Relaxed surfaces of YZr2Sc2N5 (R3m)

Miller indices refer to the conventional cell with roughly a = 3.3 Å, c = 40.1 Å. A slab's termination, or an adsorbate's site, needn't be the most stable one. Unless it was free, the lattice is the bulk crystal's, which may come from another functional.

A (1 0 -1 10) slab (25 N, 10 Sc, 5 Y and 10 Zr atoms), relaxed in r2SCAN with the first 10 atoms held:
50
Lattice="3.2543 0 0 0 16.3125 0 0 0 24.685" pbc="T T F"
N 0 0.06 12.338
N 0 9.961 12.258
Zr 1.627 11.55 12.288
N 0 13.157 12.306
Sc 1.627 14.764 12.323
Zr 1.627 1.662 12.359
N 0 3.26 12.383
Sc 1.627 4.895 12.38
N 0 6.459 12.427
Y 1.627 8.185 12.361
N 0 6.747 7.645
Y 1.627 4.879 7.671
N 0 9.923 7.747
N 0 3.18 7.775
Zr 1.627 8.308 7.795
N 0 13.176 7.8
N 0 16.305 7.835
Sc 1.627 1.655 7.888
Sc 1.627 11.554 7.853
Zr 1.627 14.742 7.911
N 1.627 8.316 9.9
N 1.627 1.665 10.037
N 1.627 4.837 10.009
Y 0 6.527 10.049
Zr 0 9.941 10.038
N 1.627 11.55 9.99
N 1.627 14.747 10.015
Zr 0 0.078 10.117
Sc 0 3.277 10.077
Sc 0 13.128 10.089
Sc 0 0.088 14.563
Zr 0 3.255 14.596
Sc 0 6.53 14.641
Zr 0 13.132 14.571
N 1.627 1.659 14.66
N 1.627 4.894 14.701
Y 0 9.842 14.661
N 1.627 11.582 14.686
N 1.627 14.78 14.658
N 1.627 8.082 14.756
Sc 1.627 1.673 16.796
Zr 1.627 4.896 16.81
Zr 1.627 14.822 16.763
N 0 0.067 16.862
N 0 3.297 16.885
N 0 6.442 16.923
Sc 1.627 8.129 16.885
N 0 13.266 16.911
N 0 9.717 17.017
Y 1.627 11.465 17.039

A (10-17) slab (50 N, 20 Sc, 10 Y and 20 Zr atoms), relaxed in r2SCAN with the first 38 atoms held:
100
Lattice="6.5087 0 0 -1.6272 14.869 0 0 0 27.9386" pbc="T T F"
Zr 1.627 10.905 11.693
Zr 4.881 10.905 11.693
N 0 12.479 11.964
N 3.254 12.479 11.964
Sc 1.627 14.095 12.215
Sc 4.881 14.095 12.215
N 1.627 0.765 12.504
N 4.881 0.765 12.504
Y 0 2.479 12.705
Y 3.254 2.479 12.705
N 1.627 4.251 12.879
N 4.881 4.251 12.879
Zr 0 5.815 13.155
Zr 3.254 5.815 13.155
N 1.627 7.4 13.421
N 4.881 7.4 13.421
Sc 0 8.985 13.687
Sc 3.254 8.985 13.687
N 1.627 10.572 13.952
N 4.881 10.572 13.952
Zr 0 12.151 14.221
Zr 3.254 12.151 14.221
N 1.627 13.726 14.492
N 4.881 13.726 14.492
Sc 1.627 0.472 14.743
Sc 4.881 0.472 14.743
N 0 2.011 15.031
N 3.254 2.011 15.031
Y 1.627 3.726 15.233
Y 4.881 3.726 15.233
N 0 5.497 15.407
N 3.254 5.497 15.407
Zr 1.627 7.061 15.683
Zr 4.881 7.061 15.683
N 0 8.646 15.949
N 3.254 8.646 15.949
Sc 1.627 10.231 16.215
Sc 4.881 10.231 16.215
Y 0.001 0.454 7.358
N 1.51 1.97 7.811
N 4.999 1.971 7.81
Zr 3.252 3.315 8.167
Zr 0.001 3.475 8.249
N 1.656 4.966 8.417
N 4.856 4.971 8.426
Sc 3.256 6.516 8.76
Sc -0.001 6.565 8.782
N 4.885 8.125 8.947
N 1.624 8.122 8.962
Zr -0.004 9.645 9.293
Zr 3.258 9.633 9.29
N 1.628 11.22 9.457
N 4.881 11.183 9.485
N 4.881 14.39 9.528
Sc 0.038 12.79 9.77
Sc 3.216 12.787 9.769
N 1.627 14.284 10.014
Y 1.662 1.149 10.058
Y 4.846 1.147 10.056
N -0.001 3.005 10.318
N 3.254 2.966 10.255
Zr 1.636 4.586 10.67
Zr 4.873 4.586 10.676
N 0 6.178 10.898
N 3.255 6.174 10.889
Sc 1.629 7.718 11.213
Sc 4.88 7.721 11.2
N -0.002 9.315 11.4
N 3.256 9.312 11.398
N 0 11.788 16.487
N 3.254 11.789 16.491
Zr 1.63 13.362 16.687
Zr 4.879 13.362 16.681
N 1.628 0.09 17.029
N 4.881 0.103 17.034
Sc -0.004 1.74 17.231
Sc 3.258 1.739 17.229
N 1.627 3.241 17.54
N 4.882 3.276 17.615
Y -0.02 5.048 17.866
Y 3.276 5.049 17.866
N 4.882 6.858 17.891
Zr -0.012 8.365 18.131
Zr 3.266 8.366 18.13
N 1.628 6.743 18.25
N 1.627 9.907 18.414
N 4.882 9.873 18.443
Sc 0.005 11.453 18.617
Sc 3.249 11.463 18.622
N 1.624 13.04 18.942
N 4.884 13.042 18.941
Zr 0 14.593 19.109
Zr 3.255 14.645 19.124
N -0.006 1.216 19.445
N 3.26 1.216 19.447
Sc 1.628 2.812 19.653
Sc 4.882 3.003 19.751
N 0.134 4.29 20.053
N 3.122 4.29 20.053
Y 1.628 5.758 20.55
